Relaxed crystal structures

Mn3Ge2O8 (C2), relaxed in r2SCAN+U:
{"group": "C2", "cell": {"a": 10.459, "b": 5.773, "c": 4.878, "beta": 109.64}, "sites": [["Ge", "2b", 0, 0, 0.5], ["Mn", "2a", 0, 0.2578, 0], ["Ge", "2a", 0, 0.735, 0], ["Mn", "4c", 0.7193, -0.0001, 0.6563], ["O", "4c", 0.108, 0.2227, 0.3974], ["O", "4c", 0.1074, 0.7753, 0.3943], ["O", "4c", 0.1014, -0.0042, 0.9063], ["O", "4c", 0.6059, -0.0018, 0.9372]]}

Sr4Mn3O9 (P-6), relaxed in r2SCAN+U:
{"group": "P-6", "cell": {"a": 5.689, "c": 7.87}, "sites": [["Mn", "1a", 0, 0, 0], ["Mn", "2g", 0, 0, 0.3364], ["Sr", "1e", "2/3", "1/3", 0], ["Sr", "1f", "2/3", "1/3", 0.5], ["Sr", "2h", "1/3", "2/3", 0.2789], ["O", "6l", 0.2991, 0.0774, 0.2011], ["O", "3k", 0.2046, 0.2962, 0.5]]}

Sr4Mn3O9 (Cm), relaxed in r2SCAN+U:
{"group": "Cm", "cell": {"a": 11.097, "b": 7.865, "c": 5.601, "beta": 120.38}, "sites": [["Mn", "2a", 0, 0, 0], ["Mn", "4b", 0.0046, 0.3353, 0.0042], ["Sr", "2a", 0.1972, 0, 0.6978], ["Sr", "2a", 0.6469, 0, 0.6487], ["Sr", "4b", 0.3367, 0.2493, 0.3368], ["O", "4b", 0.0762, 0.2006, 0.8375], ["O", "4b", 0.0867, 0.2006, 0.3141], ["O", "4b", 0.846, 0.2011, 0.8552], ["O", "2a", 0.6649, 0, 0.1598], ["O", "2a", 0.4267, 0, 0.1622], ["O", "2a", 0.4231, 0, 0.6906]]}

Sr4Mn3O9 (I4mm), relaxed in r2SCAN+U:
{"group": "I4mm", "cell": {"a": 3.803, "c": 28.144}, "sites": [["Mn", "2a", 0, 0, 0], ["Mn", "2a", 0, 0, 0.8609], ["Mn", "2a", 0, 0, 0.1402], ["Sr", "2a", 0, 0, 0.5695], ["Sr", "2a", 0, 0, 0.4298], ["Sr", "2a", 0, 0, 0.299], ["Sr", "2a", 0, 0, 0.7037], ["O", "2a", 0, 0, 0.9301], ["O", "2a", 0, 0, 0.7926], ["O", "2a", 0, 0, 0.2115], ["O", "4b", 0, 0.5, 0.0095], ["O", "4b", 0, 0.5, 0.8628], ["O", "4b", 0, 0.5, 0.131]]}

Sr4Mn3O9 (Immm), relaxed in r2SCAN+U:
{"group": "Immm", "cell": {"a": 3.926, "b": 3.74, "c": 28.13}, "sites": [["Mn", "2a", 0, 0, 0], ["Mn", "4i", 0, 0, 0.1412], ["Sr", "4i", 0, 0, 0.5761], ["Sr", "4i", 0, 0, 0.7026], ["O", "2b", 0.5, 0, 0], ["O", "4i", 0, 0, 0.0677], ["O", "4i", 0, 0, 0.2088], ["O", "4j", 0.5, 0, 0.1395], ["O", "4j", 0.5, 0, 0.6382]]}
